Relaxed structures from a DFT study of the 180° domain wall on (10-10) in wurtzite Al0.926Sc0.037B0.037N

They can include metastable forms and reference structures, such as a clean host or a free molecule. Learned potentials proposed many of the starting structures, and made any amorphous part.

The alloy with the wall at one place (100 Al, 4 B, 108 N and 4 Sc atoms), relaxed in r2SCAN+rVV10:
216
Lattice="9.9013 0 0 0 9.3061 0 -0.0145 1.5529 24.2371" pbc="T T T"
N 2.677 5.318 0.756
N 7.631 2.249 0.923
N 2.723 2.256 0.941
Al 4.624 2.253 0.947
Al 9.548 2.28 0.946
Al 4.567 5.328 0.883
N 7.618 5.34 0.922
Al 9.543 5.313 0.943
N 7.603 8.451 0.899
Sc 9.728 8.453 0.929
N 2.608 8.475 0.992
Al 4.59 8.465 0.971
N 5.171 0.712 1.823
Al 7.074 0.695 1.8
N 0.243 3.798 1.808
Al 2.116 3.783 1.78
N 5.168 3.812 1.822
Al 7.064 3.798 1.81
Al 2.147 6.823 1.779
N 5.156 6.87 1.762
Al 7.052 6.894 1.776
Al 2.14 0.787 1.886
N 0.288 0.853 1.9
N 0.29 6.74 1.893
Al 4.569 0.747 3.606
N 7.714 0.716 3.594
Al 9.612 0.743 3.649
Al 4.555 3.763 3.619
N 7.712 3.782 3.595
Al 9.626 3.777 3.617
N 2.717 6.864 3.592
Al 4.606 6.868 3.56
N 7.659 6.877 3.578
Al 9.553 6.852 3.63
N 2.654 0.864 3.73
N 2.641 3.642 3.677
N 5.223 8.455 4.317
Al 7.11 8.453 4.439
B 2.088 2.245 4.509
Al 7.1 2.248 4.486
N 0.453 2.259 4.527
N 5.225 2.251 4.494
N 0.245 5.327 4.537
Al 2.129 5.296 4.522
N 5.175 5.328 4.494
Al 7.086 5.327 4.485
N 0.213 8.437 4.486
Al 2.106 8.466 4.488
N 2.647 2.249 6.086
Al 4.568 2.271 6.247
N 7.722 2.254 6.258
Al 9.618 2.257 6.279
N 2.715 5.347 6.312
Al 4.606 5.314 6.303
N 7.667 5.329 6.279
Al 9.554 5.328 6.307
N 2.617 8.43 6.284
Sc 4.681 8.44 6.283
N 7.603 8.442 6.279
Al 9.539 8.439 6.287
Al 2.101 0.709 7.123
N 0.214 0.689 7.178
Al 7.112 0.734 7.185
N 5.231 0.838 7.244
N 0.252 3.793 7.202
Al 2.132 3.773 7.155
N 5.176 3.772 7.183
Al 7.079 3.778 7.167
N 0.207 6.889 7.198
Al 2.103 6.89 7.211
Al 7.107 6.858 7.208
N 5.237 6.762 7.279
N 2.717 0.705 8.925
Al 4.612 0.721 8.995
N 7.668 0.691 8.978
Al 9.558 0.691 8.973
N 2.716 3.759 8.978
Al 4.612 3.78 8.986
N 7.659 3.786 8.956
Al 9.558 3.785 8.977
N 2.709 6.907 9.017
Al 4.607 6.87 9.027
N 7.673 6.892 8.999
Al 9.562 6.893 8.996
N 0.25 2.237 9.861
Al 2.132 2.202 9.896
N 5.18 2.248 9.919
Al 7.082 2.245 9.871
N 0.244 5.332 9.871
Al 2.134 5.326 9.878
N 5.187 5.32 9.904
Al 7.079 5.328 9.868
Al 7.087 8.449 9.88
N 0.252 8.453 9.862
Al 2.137 8.495 9.891
N 5.177 8.454 9.889
N 7.717 2.244 11.633
N 7.664 5.321 11.649
Al 4.572 2.205 11.698
Al 9.62 2.228 11.655
N 2.716 5.326 11.677
Al 4.612 5.327 11.689
Al 9.563 5.333 11.658
Al 4.576 8.49 11.689
N 7.714 8.455 11.666
Al 9.627 8.459 11.661
N 2.657 8.625 11.749
N 2.651 2.066 11.754
N 0.271 6.888 12.529
Al 7.077 6.884 12.519
N 0.468 9.998 12.523
B 2.097 9.999 12.527
Al 7.097 10.02 12.511
Al 2.13 3.741 12.573
N 0.244 3.786 12.56
N 5.186 3.763 12.566
Al 7.091 3.766 12.556
Al 2.15 6.933 12.553
N 5.168 6.913 12.552
N 5.227 10 12.565
N 2.639 9.995 14.15
N 7.785 10.14 14.218
N 7.714 6.762 14.26
Al 9.575 6.837 14.301
Al 4.577 9.994 14.325
Al 9.646 10.046 14.272
N 2.734 3.777 14.354
Al 4.614 3.769 14.361
N 7.669 3.767 14.368
Al 9.548 3.785 14.351
N 2.712 6.907 14.355
Al 4.614 6.92 14.373
N 0.235 2.249 15.216
Al 2.129 2.224 15.189
N 5.193 2.22 15.242
Al 7.128 2.216 15.245
N 0.247 5.327 15.204
Al 2.156 5.332 15.208
N 5.179 5.333 15.184
Al 7.089 5.313 15.197
N 0.105 8.443 15.196
Al 2.08 8.47 15.158
N 5.192 8.482 15.228
Sc 7.339 8.488 15.271
Al 5.253 5.337 17.047
N 2.144 8.492 17.049
Al 0.248 2.22 17.093
N 2.188 2.221 17.094
Al 5.298 2.197 17.119
Al 0.316 5.332 17.075
N 2.228 5.329 17.084
N 7.183 5.358 17.087
Al 0.232 8.475 17.093
Al 5.298 8.51 17.092
N 7.237 2.059 17.184
N 7.233 8.628 17.348
N 4.637 6.92 17.772
N 4.704 3.781 17.947
Al 2.77 6.92 17.881
N 9.661 6.885 17.948
Al 2.803 3.78 17.953
Al 7.748 3.754 17.956
N 9.627 3.796 17.951
Al 7.783 6.92 18.001
Al 2.775 9.993 17.967
N 4.641 9.999 17.978
B 7.782 9.982 18.02
N 9.429 9.998 17.97
N 7.242 10.015 19.597
Al 0.334 3.802 19.741
N 7.17 3.812 19.747
Al 0.352 6.888 19.744
N 2.277 6.907 19.731
Sc 5.208 6.905 19.741
Al 0.267 10.003 19.743
Al 5.315 10.029 19.729
N 2.218 3.801 19.766
Al 5.277 3.771 19.758
N 7.272 6.879 19.783
N 2.163 9.992 19.765
Al 2.805 2.236 20.636
N 4.701 2.234 20.638
Al 7.757 2.248 20.59
N 9.635 2.269 20.61
N 9.681 8.428 20.638
Al 7.784 8.465 20.61
N 4.634 5.222 20.706
Al 7.793 5.334 20.666
N 9.702 5.343 20.675
Al 2.776 5.357 20.692
Al 2.775 8.454 20.693
N 4.643 8.598 20.706
Al 5.262 2.241 22.444
N 7.153 2.24 22.393
Al 0.327 2.268 22.388
N 2.216 2.254 22.438
N 7.123 5.354 22.438
Al 0.372 8.385 22.436
N 7.107 8.45 22.403
Al 5.233 5.33 22.458
Al 0.375 5.392 22.493
Al 5.213 8.477 22.47
N 2.28 5.528 22.559
N 2.277 8.269 22.564
N 9.646 9.985 23.133
N 4.516 6.894 23.24
Al 2.796 3.839 23.319
N 4.708 3.784 23.325
Al 7.723 3.795 23.283
N 9.66 3.807 23.299
B 2.876 6.885 23.299
Al 7.718 6.908 23.282
N 9.599 6.904 23.31
Al 2.761 9.971 23.333
Al 7.728 9.994 23.259
N 4.664 10.022 23.35
